Crystal record: Na2MoBr6 (R-3)

Na2MoBr6 was derived from Li2MoBr6 (R-3; itself a constructed crystal) by replacing Li by Na.

Method
We optimised the atoms and lattice with plane-wave r2SCAN+rVV10 in our DFT code, keeping the symmetry. We then ran PBEsol+SOC (VASP) on the result. For comparison we relaxed it with rVV10 (our DFT code).

Computing times, on virtual CPUs of a shared AMD EPYC server
Method | k-points | One run
r2SCAN+rVV10 (our DFT code) | 6×6×6 | 58 s on 2 CPUs
rVV10 (our DFT code) | 6×6×6 | 54 s on 1 CPU
PBEsol+SOC (VASP) | 6×6×6 | not given
r2SCAN (our DFT code) | 6×6×6 | 1.7 min on 1 CPU
TM (VASP) | 6×6×6 | not given
HSE06 (our DFT code) | 6×6×6 | 52 s on 12 CPUs
HSE12s (our DFT code) | 3×3×3 | 48 s on 2 CPUs
PBEsol+DMFT (w2dynamics) | 6×6×6 | not given
One run is the wall time to compute the 9-atom cell from scratch, at fixed geometry with those k-points, plus any analysis of its bands, orbitals and charges, which differs between methods. DMFT's k-points and times are for primitive cells, which can have fewer atoms, and one run covers its bands and all the iterations of its loop.

r2SCAN+rVV10 often misses the gap of magnetic compounds like this one. The formation energy's elemental references include the Br2 molecule. Bulk Na2MoBr6 was computed with parallel spins. At its relaxed geometry under rVV10, the lower of two antiparallel starts ends about 40 meV per magnetic atom higher, and no other order was tried.

Structure
The crystal is trigonal (R-3). Its primitive cell in POSCAR format:
Na2MoBr6
1.0
3.5163 2.0302 5.9617
-3.5163 2.0302 5.9617
0 -4.0603 5.9617
Na Br Mo
2 6 1
Direct
0.6814 0.6814 0.6814
0.3186 0.3186 0.3186
0.2237 0.6358 0.8899
0.7763 0.3642 0.1101
0.6358 0.8899 0.2237
0.3642 0.1101 0.7763
0.8899 0.2237 0.6358
0.1101 0.7763 0.3642
0 0 0

Stability
At 0 K, r2SCAN+rVV10 finds no imaginary vibration at the zone centre.

Properties
Property | Method and value
Formation energy (eV/atom) | r2SCAN+rVV10 gives −1.360, rVV10 gives −1.257
Spin moment per atom (μB) | r2SCAN+rVV10 gives 0.22, rVV10 gives 0.22, PBEsol+SOC gives 0.22
Volume per atom (Å³) | r2SCAN+rVV10 gives 28.37, rVV10 gives 28.45
Bulk modulus (GPa) | rVV10 gives 18

It has no band gap in r2SCAN+rVV10, and the states at the Fermi level are mainly Mo d and Br p. The hybrid HSE06 in the program VASP has no result, as it failed a test of convergence. Dynamical mean-field theory (PBEsol+DMFT in w2dynamics; U = 3.7 eV and J = 0.53 eV on Mo d; a static U of 3 eV on Br p) describes the paramagnet at 600 K. Such results depend on U and J, and some true Mott insulators stay metals. The paramagnet is a metal whose quasiparticles are damped, so its mass enhancement is rough. It has a mass enhancement of 3.3 and unscreened d moments of up to 1.9 μB.